Relaxed crystal structures

Bi2O3 (P4/nmm), relaxed in r2SCAN+D4:
{"group": "P4/nmm", "origin": 2, "cell": {"a": 3.947, "c": 10.687}, "sites": [["Bi", "2c", 0.25, 0.25, 0.1169], ["Bi", "2c", 0.25, 0.25, 0.6299], ["O", "2a", 0.75, 0.25, 0], ["O", "4f", 0.75, 0.25, 0.2836]]}

Bi2O3 (P-4), relaxed in r2SCAN+D4:
{"group": "P-4", "cell": {"a": 7.848, "c": 22.276}, "sites": [["Bi", "4h", 0.0166, 0.2593, 0.0605], ["Bi", "4h", 0.5203, 0.2407, 0.0643], ["Bi", "4h", 0.2583, 0.976, 0.1882], ["Bi", "4h", 0.2353, 0.4761, 0.1869], ["Bi", "4h", 0.0184, 0.2431, 0.3139], ["Bi", "4h", 0.5046, 0.2445, 0.3143], ["Bi", "4h", 0.2441, -0.0002, 0.4371], ["Bi", "4h", 0.243, 0.4993, 0.4357], ["O", "4h", 0.287, 0.3176, 0.0105], ["O", "2g", 0, 0.5, 0.9788], ["O", "4h", 0.1718, 0.2039, 0.1364], ["O", "4h", 0.7877, 0.2034, 0.1165], ["O", "2g", 0, 0.5, 0.1039], ["O", "2g", 0, 0.5, 0.8571], ["O", "4h", 0.2677, 0.298, 0.2626], ["O", "4h", 0.3095, 0.6911, 0.2468], ["O", "2g", 0, 0.5, 0.2306], ["O", "2g", 0, 0.5, 0.7264], ["O", "2e", 0, 0, 0.2671], ["O", "4h", 0.2337, 0.244, 0.3895], ["O", "4h", 0.7605, 0.248, 0.3971], ["O", "2e", 0, 0, 0.3882], ["O", "2f", 0.5, 0.5, 0.404], ["O", "2g", 0, 0.5, 0.3887], ["O", "2g", 0, 0.5, 0.5969]]}

Bi2O3 (P-1), relaxed in r2SCAN+D4:
{"group": "P-1", "cell": {"a": 7.703, "b": 5.69, "c": 8.485, "alpha": 93.79, "beta": 69.22, "gamma": 88.68}, "sites": [["Bi", "2i", 0.8752, 0.2479, 0.11], ["Bi", "2i", 0.3487, 0.2815, 0.119], ["Bi", "2i", -0.0286, 0.7353, 0.3825], ["Bi", "2i", 0.4431, 0.7533, 0.3996], ["O", "2i", 0.1727, 0.9147, 0.455], ["O", "2i", 0.1579, 0.4208, 0.3746], ["O", "2i", 0.0799, -0.0372, 0.1159], ["O", "2i", 0.1357, 0.4395, 0.0501], ["O", "2i", 0.5818, 1.051, 0.3154], ["O", "2i", 0.4587, 0.6223, 0.1465]]}

Sb2Po3 (R-3m), relaxed in r2SCAN+D4:
{"group": "R-3m", "cell": {"a": 4.405, "c": 31.153}, "sites": [["Sb", "6c", 0, 0, 0.3982], ["Po", "3a", 0, 0, 0], ["Po", "6c", 0, 0, 0.7882]]}

Sb2Po3 (C2/m), relaxed in r2SCAN+D4:
{"group": "C2/m", "cell": {"a": 15.156, "b": 4.391, "c": 10.694, "beta": 96.78}, "sites": [["Sb", "4i", 0.6111, 0, 0.447], ["Sb", "4i", 0.1986, 0, 0.1404], ["Po", "4i", 0.0226, 0, 0.2804], ["Po", "4i", 0.7833, 0, 0.342], ["Po", "4i", 0.3813, 0, 0.0419]]}

Bi2Po3 (C2/m), relaxed in r2SCAN+D4:
{"group": "C2/m", "cell": {"a": 15.487, "b": 4.489, "c": 10.882, "beta": 96.42}, "sites": [["Bi", "4i", 0.6157, 0, 0.4547], ["Bi", "4i", 0.1935, 0, 0.1356], ["Po", "4i", 0.0243, 0, 0.2882], ["Po", "4i", 0.7841, 0, 0.3389], ["Po", "4i", 0.3826, 0, 0.0453]]}

Bi2O3 (P21/m), relaxed in r2SCAN+D4:
{"group": "P2_1/m", "cell": {"a": 4.032, "b": 3.719, "c": 11.088, "beta": 90.58}, "sites": [["Bi", "2e", 0.8247, 0.25, 0.1279], ["Bi", "2e", 0.2464, 0.75, 0.3687], ["O", "2e", 0.1163, 0.75, 0.0837], ["O", "2e", 0.7379, 0.75, 0.2968], ["O", "2e", 0.2279, 0.25, 0.2724]]}

Bi2O3 (P2/c), relaxed in r2SCAN+D4:
{"group": "P2/c", "cell": {"a": 4.822, "b": 5.725, "c": 5.991, "beta": 96.15}, "sites": [["Bi", "4g", 0.2151, 0.247, 0.482], ["O", "2e", 0, 0.5453, 0.25], ["O", "4g", 0.207, 0.1268, 0.112]]}
